Relaxed surfaces of Tl8Al4Si2Se11Te3 (P1)

Miller indices refer to the conventional cell with roughly a = 7.0 Å, b = 7.0 Å, c = 19.1 Å, alpha = 97.2°, beta = 83.2°, gamma = 116.0°. A slab's termination, or an adsorbate's site, needn't be the most stable one. Unless it was free, the lattice is the bulk crystal's, which may come from another functional.

A (01-1) slab (8 Al, 22 Se, 4 Si, 6 Te and 16 Tl atoms), relaxed in r2SCAN+rVV10 with the first 20 atoms held:
56
Lattice="6.9488 0 0 0.7047 19.4945 0 0 0 26.6306" pbc="T T F"
Si 0.459 4.999 11.056
Se 3.982 1.709 11.347
Se 7.163 12.203 11.289
Tl 5.879 8.46 11.709
Se 1.639 6.754 11.801
Tl 3.22 13.27 11.965
Se 4.495 17.369 12.002
Se 0.538 3.307 12.637
Tl 6.811 19.227 12.978
Tl 3.497 4.685 13.331
Tl 1.968 9.709 13.3
Tl 6.349 14.995 13.518
Se 4.948 11.074 13.956
Se 1.778 16.774 14.555
Tl 2.292 1.043 14.756
Tl 6.517 5.928 14.944
Se 3.811 7.661 14.879
Te 1.329 12.749 15.189
Se 5.303 2.302 15.324
Si 5.01 9.424 15.578
Tl 4.956 11.301 7.327
Se 0.975 12.676 7.797
Tl 2.279 16.964 7.771
Se 4.954 18.449 8.484
Tl 5.178 2.843 8.751
Se 6.84 9.285 8.831
Tl 2.484 7.53 8.916
Te 4.371 14.438 9.031
Se 1.395 3.956 9.206
Si 1.088 11.072 9.454
Al 6.878 13.88 9.58
Al 5.502 16.647 9.95
Te 3.436 10.471 10.069
Se 0.828 0.092 10.206
Se 0.829 15.958 10.323
Te 5.063 5.598 10.505
Al 3.868 19.115 10.505
Al 1.687 2.217 10.828
Al 3.863 12.261 15.744
Te 0.4 8.769 16.117
Al 2.414 15.001 16.055
Se 5.366 18.01 16.231
Se 4.715 14.402 16.271
Te 2.034 3.95 16.564
Al 0.735 17.438 16.604
Al 5.566 0.582 16.971
Si 4.38 3.362 17.179
Se 0.908 0.055 17.427
Se 4.134 10.544 17.411
Tl 2.994 6.899 17.749
Se 5.578 5.121 17.866
Tl 7.35 11.41 17.977
Se 1.407 15.724 18.1
Se 4.468 1.693 18.781
Tl 3.76 17.618 18.878
Tl 0.534 3.041 19.261

A (010) slab (8 Al, 22 Se, 4 Si, 6 Te and 16 Tl atoms), relaxed in r2SCAN+rVV10 with the first 16 atoms held:
56
Lattice="6.9488 0 0 -2.3832 18.8376 0 0 0 26.7386" pbc="T T F"
Se 3.811 10.696 11.486
Si 5.01 12.59 11.576
Se 3.791 0.505 11.933
Tl -0.432 9.077 12.108
Tl 6.106 2.579 12.254
Te 0.405 12.209 12.319
Se 4.075 14.224 12.931
Tl 0.132 15.452 13.226
Tl 2.292 4.395 13.513
Se 5.303 5.77 13.642
Tl 3.261 17.588 14.136
Te 1.97 7.675 14.31
Se 1.074 0.769 14.541
Tl 2.791 10.819 14.54
Si 4.319 7.333 15.044
Se 5.5 9.235 15.18
Tl 5.25 4.035 7.29
Se 1.359 5.379 7.303
Te 4.942 7.234 7.969
Tl -0.915 17.916 8.052
Se 4.321 0.454 8.269
Tl 5.622 10.242 8.525
Si 0.344 6.909 8.716
Se 1.414 8.872 8.965
Al 1.691 4.24 9.37
Tl 1.879 12.137 9.403
Se 0.873 2.003 9.491
Se 4.912 13.6 9.496
Al 3.216 1.722 9.97
Se 3.969 3.991 10.11
Te 1.312 15.646 10.054
Al 2.44 18.018 10.228
Se 0.491 5.775 10.749
Al 3.797 15.288 10.778
Se 4.71 17.487 10.834
Tl 3.391 7.385 10.93
Se 4.659 2.468 15.684
Tl -0.987 12.535 15.696
Al 5.569 4.657 15.752
Se 1.919 14.067 15.845
Al 0.02 2.049 16.262
Se 0.896 4.307 16.37
Te -1.713 15.985 16.478
Al -0.667 18.407 16.532
Se 1.639 17.954 16.954
Se 4.412 6.259 17.097
Tl 0.507 7.808 17.202
Al 0.827 15.742 17.174
Se 0.953 11.062 17.745
Si 2.068 13.012 17.911
Tl 3.661 9.64 18.144
Se 0.68 0.901 18.232
Tl 3.064 2.9 18.343
Te 4.416 12.617 18.658
Se 1.148 14.638 19.28
Tl 4.252 15.744 19.551

A (1-10) slab (8 Al, 22 Se, 4 Si, 6 Te and 16 Tl atoms), relaxed in r2SCAN+rVV10 with the first 17 atoms held:
56
Lattice="7.4103 0 0 0.2414 18.9862 0 0 0 26.351" pbc="T T F"
Tl 3.272 17.061 11.227
Al 1.529 4.164 11.439
Se 5.881 0.075 11.456
Si 2.655 6.998 11.727
Tl 3.706 10.66 12.346
Se 2.006 2.085 12.471
Tl 5.291 4.385 12.919
Se 0.914 5.986 12.868
Te 6.759 12.314 13.073
Te 4.488 7.648 13.278
Tl 6.074 15.617 13.412
Se 2.904 13.993 13.519
Tl 0.14 9.288 13.983
Se 1.722 17.801 14.02
Si 1.18 12.925 14.638
Al 2.285 15.734 15.034
Se 5.061 0.688 15.09
Te 3.008 11.631 7.199
Se 6.647 13.164 7.607
Tl 2.414 14.902 7.922
Tl 3.723 8.629 8.17
Se 5.451 16.994 8.214
Si 4.906 12.108 8.7
Al 6.061 14.91 9.123
Se 1.669 18.821 9.224
Te 7.116 3.6 9.667
Tl 4.058 1.843 9.753
Se 5.68 10.326 9.844
Al 7.091 17.614 9.813
Tl 1.045 11.939 10.032
Se 4.24 13.762 10.212
Se 3.416 5.272 10.395
Tl 6.47 7.142 10.463
Se 1.766 8.725 10.59
Se 0.405 15.467 10.675
Al 0.411 1.342 10.801
Tl 0.369 2.649 15.401
Te 3.25 4.444 15.633
Se 2.097 11.172 15.714
Al 3.355 18.426 15.716
Tl 4.78 12.796 15.882
Se 0.429 14.579 16.068
Se 6.981 6.101 16.232
Tl 2.806 7.98 16.355
Se 5.59 9.575 16.524
Se 4.02 16.29 16.55
Al 4.072 2.164 16.704
Tl 7.077 17.877 16.772
Se 2.124 0.907 17.343
Al 5.161 4.987 17.356
Si 6.341 7.802 17.698
Tl 0.155 11.29 18.157
Se 5.706 2.884 18.276
Tl 1.395 5.058 18.574
Se 4.613 6.777 18.84
Te 0.847 8.304 19.176

A (1-20) slab (16 Al, 44 Se, 8 Si, 12 Te and 32 Tl atoms), relaxed in r2SCAN+rVV10 with the first 49 atoms held:
112
Lattice="12.5241 0 0 1.4651 18.9311 0 0 0 28.6543" pbc="T T F"
Se 10.495 17.937 11.706
Se 1.862 9.423 12.021
Te 7.599 12.628 11.954
Tl 3.975 17.625 11.993
Tl 1.234 12.733 12.085
Te 11.715 4.427 12.256
Al 11.33 15.807 12.324
Tl 8.522 9.532 12.367
Al 12.732 18.445 12.421
Tl 5.71 4.804 12.461
Si 9.986 13.079 12.478
Tl 7.372 15.95 12.595
Si 3.002 7.6 12.664
Tl 4.46 11.173 12.738
Al 0.249 2.089 12.889
Al 1.688 4.845 12.922
Se 13.608 16.246 12.896
Tl 11.753 7.975 13.048
Se 11.133 11.247 13.073
Te 5.386 8.091 13.175
Tl 8.937 2.823 13.381
Se 2.455 2.707 13.597
Se 10.079 14.751 14.081
Se 4.523 14.501 14.17
Se 11.257 0.935 14.352
Se 6.282 1.049 14.463
Se 1.937 6.645 14.484
Se 8.926 6.273 14.615
Se 3.968 18.348 15.191
Te 1.072 13.039 15.439
Se 7.859 9.834 15.506
Tl 9.972 18.036 15.479
Tl 7.231 13.143 15.571
Te 5.188 4.838 15.741
Al 4.803 16.218 15.809
Tl 11.708 5.215 15.946
Tl 1.996 9.942 15.852
Al 6.205 18.855 15.906
Si 3.459 13.49 15.963
Si 8.999 8.011 16.15
Tl 13.369 16.361 16.08
Tl 10.457 11.584 16.224
Al 6.246 2.5 16.374
Al 7.686 5.256 16.408
Se 7.081 16.657 16.382
Tl 5.226 8.386 16.533
Se 4.607 11.657 16.558
Te 11.384 8.501 16.66
Tl 2.41 3.234 16.866
Se 5.007 13.719 7.246
Se 6.731 0.231 7.602
Se 9.54 5.47 7.709
Se 4.444 17.591 8.493
Te 1.522 12.279 8.552
Tl 7.665 12.314 8.648
Tl 10.334 17.253 8.609
Se 8.4 9.051 8.671
Te 5.719 4.056 8.788
Al 5.313 15.433 8.871
Tl 12.34 4.593 9.032
Tl 2.531 9.198 8.958
Si 3.935 12.695 8.996
Al 6.708 18.057 9.082
Si 9.546 7.207 9.213
Al 8.228 4.436 9.431
Al 6.764 1.73 9.457
Tl 1.531 15.556 9.456
Se 7.598 15.836 9.495
Tl 10.938 10.737 9.628
Tl 5.895 7.602 9.714
Se 5.088 10.878 9.656
Te 11.926 7.739 9.757
Se 8.959 2.316 10.197
Tl 3.108 2.389 10.244
Se 11.039 14.103 10.67
Se 4.093 14.325 10.659
Se 5.355 0.531 11.033
Se 0.275 0.637 10.97
Se 8.477 6.226 11.035
Se 2.918 5.868 11.115
Se 8.473 3.106 17.018
Se 10.478 14.943 17.568
Se 3.56 15.159 17.576
Se 12.23 1.476 17.743
Se 4.765 1.34 17.858
Se 2.3 6.704 18.028
Se 7.924 7.05 17.974
Tl 3.377 18.504 18.541
Se 10.053 18.753 18.656
Se 1.353 10.193 18.947
Tl 7.912 10.44 18.917
Te 7.037 13.506 18.89
Tl 13.091 13.469 18.864
Te 11.111 5.18 19.237
Tl 4.885 5.518 19.228
Al 10.879 0.228 19.31
Al 10.866 16.589 19.275
Si 9.453 13.881 19.375
Tl 7.007 16.752 19.528
Si 2.48 8.374 19.645
Tl 3.92 11.86 19.634
Se 13.189 16.951 19.638
Al 12.314 2.875 19.712
Se 10.56 11.967 19.738
Al 1.1 5.632 19.853
Tl 11.272 8.743 19.983
Te 4.895 8.787 20.073
Tl 8.478 2.978 20.2
Se 2.025 3.496 20.269
Se 9.657 15.482 21.009
Se 11.022 1.606 21.242
Se 1.417 7.396 21.428

A (-111) slab (8 Al, 22 Se, 4 Si, 6 Te and 16 Tl atoms), relaxed in r2SCAN+rVV10 with the first 24 atoms held:
56
Lattice="7.4103 0 0 3.8618 20.6646 0 0 0 24.0993" pbc="T T F"
Si 8.59 13.662 9.922
Te 4.488 8.216 10.117
Se 8.325 6.506 10.197
Tl 7.55 9.989 10.327
Se 5.881 0.438 10.523
Tl 5.291 4.986 10.701
Se 7.826 15.674 10.784
Se 3.998 17.479 10.828
Se 2.006 2.654 10.925
Tl 6.892 19.12 10.872
Tl 4.706 13.975 11.327
Se 9.422 12.306 11.503
Se 5.473 10.95 12.596
Tl 2.751 9.326 12.79
Te 3.287 5.757 13.235
Se 5.342 20.623 13.34
Se 7.029 7.561 13.438
Tl 9.694 18.357 13.377
Tl 7.81 3.982 13.498
Se 5.061 2.059 13.833
Tl 7.326 13.3 13.765
Se 6.525 16.83 13.942
Te 2.97 15.093 13.992
Si 6.275 9.614 14.211
Se 1.77 8.636 7.316
Tl 6.542 6.967 7.592
Te 7.111 3.3 7.789
Se 3.399 5.16 8.016
Se 9.083 18.216 7.982
Tl 5.977 15.949 8.283
Tl 4.059 1.692 8.388
Se 2.893 14.399 8.534
Se 5.301 20.245 8.456
Tl 3.442 10.932 8.646
Te 6.77 12.636 8.584
Si 2.622 7.206 8.784
Al 1.525 4.356 9.306
Al 10.715 19.269 9.346
Al 0.41 1.472 9.537
Al 9.678 16.51 9.471
Al 3.114 1.035 14.783
Al 5.169 6.771 14.765
Al 5.919 18.921 14.931
Al 4.075 3.913 14.973
Tl 3.996 12.336 15.416
Si 4.846 16.054 15.351
Te 8.097 10.673 15.527
Se 4.565 8.922 15.632
Tl 6.84 0.762 15.945
Se 2.109 2.908 15.909
Tl 1.494 7.4 15.924
Se 4.089 18.058 16.242
Se 7.655 19.902 16.202
Se 5.687 5.064 16.285
Tl 8.337 16.334 16.507
Se 5.74 14.57 16.739

A (01-2) slab (8 Al, 22 Se, 4 Si, 6 Te and 16 Tl atoms), relaxed in r2SCAN+rVV10 with the first 30 atoms held:
56
Lattice="6.9488 0 0 -3.1561 22.0279 0 0 0 29.2334" pbc="T T F"
Tl 5.38 1.384 11.598
Tl -0.641 13.905 12.302
Se -2.358 20.524 12.341
Se 1.443 2.437 12.492
Al -0.039 19.922 12.519
Tl 5.056 10.114 12.598
Tl 2.656 6.026 13.131
Se -0.049 7.709 13.549
Se 0.635 17.834 13.473
Al 1.703 0.307 13.572
Se 1.087 11.244 13.606
Se 0.826 21.7 13.905
Te 5.058 3.615 14.132
Tl 2.488 15.133 14.272
Si 0.459 2.914 14.537
Si 1.149 9.21 14.708
Tl 2.95 19.349 14.924
Te 3.493 8.471 15.098
Te 4.417 12.512 15.255
Se 0.538 0.85 15.587
Al -0.018 11.887 15.633
Se 1.639 4.394 15.738
Se -2.083 16.555 15.761
Tl 5.879 6.059 16.122
Tl 3.497 1.982 16.635
Al -1.44 14.439 16.698
Se 0.214 9.772 16.755
Se 0.856 13.753 16.802
Tl -0.864 20.116 16.997
Tl 3.22 10.609 17.701
Tl 1.242 13.052 7.168
Se 3.182 10.866 8.137
Se 4.062 14.477 8.089
Si 4.243 12.481 9.232
Tl -1.533 18.536 9.222
Te -0.33 11.909 9.758
Te 0.491 15.858 9.797
Al 2.987 15.149 10.118
Se 1.058 19.86 10.397
Tl 1.954 9.844 10.7
Se 3.279 13.046 11.283
Al 1.624 17.714 11.29
Se 3.896 16.928 11.427
Se 1.523 17.359 17.761
Al 3.827 16.637 17.92
Se 2.148 21.233 17.959
Tl -0.314 2.273 18.514
Se 4.476 14.545 18.853
Al 2.479 19.109 19.07
Se -2.208 18.402 19.288
Te 1.901 0.152 19.485
Si 1.142 21.729 20.009
Tl -0.11 16.146 20.142
Se 5.307 1.343 21.111
Se 1.394 19.713 21.117
Tl -2.849 21.257 22.141

A (01-1) slab (12 Al, 33 Se, 6 Si, 9 Te and 24 Tl atoms), relaxed in r2SCAN+rVV10 with the first 34 atoms held:
84
Lattice="6.9488 0 0 0.7047 19.4945 0 0 0 32.7306" pbc="T T F"
Se 0.538 3.307 12.637
Tl 6.811 19.227 12.978
Tl 3.497 4.685 13.331
Tl 1.968 9.709 13.3
Tl 6.349 14.995 13.518
Se 4.948 11.074 13.956
Se 1.778 16.774 14.555
Tl 2.292 1.043 14.756
Tl 6.517 5.928 14.944
Se 3.811 7.661 14.879
Te 1.329 12.749 15.189
Se 5.303 2.302 15.324
Si 5.01 9.424 15.578
Al 3.843 12.253 15.725
Al 2.421 15 16.042
Te 0.405 8.823 16.157
Se 4.717 14.37 16.331
Se 5.364 17.968 16.27
Te 1.97 3.888 16.573
Al 0.734 17.44 16.608
Al 5.564 0.555 16.952
Si 4.319 3.327 17.157
Se 0.894 0.037 17.448
Se 4.075 10.532 17.389
Tl 2.791 6.788 17.809
Se 5.5 5.083 17.901
Tl 7.081 11.598 18.066
Se 1.407 15.697 18.102
Se 4.399 1.635 18.737
Tl 3.723 17.555 19.078
Tl 0.409 3.013 19.431
Tl 5.829 8.037 19.4
Tl 3.261 13.323 19.618
Se 1.86 9.402 20.056
Tl 4.885 11.294 7.286
Se 0.919 12.649 7.714
Tl 2.136 17.336 7.851
Se 5.002 18.531 8.548
Tl 5.121 2.852 8.79
Se 6.778 9.255 8.78
Tl 2.428 7.523 8.896
Te 4.331 14.514 8.912
Se 1.382 3.923 9.188
Si 1.01 11.06 9.384
Al 6.816 13.887 9.473
Al 5.482 16.652 9.945
Te 3.359 10.471 10.027
Se 0.872 0.074 10.25
Se 0.803 15.926 10.282
Te 5.058 5.616 10.499
Al 3.923 19.143 10.587
Al 1.696 2.225 10.844
Si 0.446 4.984 11.03
Se 7.046 12.206 11.181
Se 3.98 1.762 11.447
Tl 5.869 8.517 11.705
Se 1.634 6.738 11.787
Tl 3.164 13.293 11.813
Se 4.503 17.339 12.032
Se 5.612 15.108 20.646
Tl 6.896 18.944 20.846
Tl 3.42 4.205 21.024
Se 0.734 6.008 20.994
Te 5.192 11.048 21.335
Se 2.257 0.667 21.475
Si 1.95 7.771 21.697
Al 0.793 10.601 21.85
Al 6.258 13.335 22.146
Te 4.279 7.068 22.201
Se 1.619 12.759 22.347
Se 2.279 16.376 22.346
Te 5.927 2.312 22.685
Al 4.595 15.787 22.703
Al 3.2 18.426 23.106
Si 1.321 1.721 23.321
Se 1.104 8.902 23.534
Se 5.495 17.892 23.519
Tl 6.887 5.258 23.869
Se 2.519 3.482 23.998
Tl 4.36 9.66 24.116
Se 5.264 14.067 24.195
Se 1.401 0.048 24.918
Tl 0.663 15.958 24.985
Tl 4.424 1.389 25.376
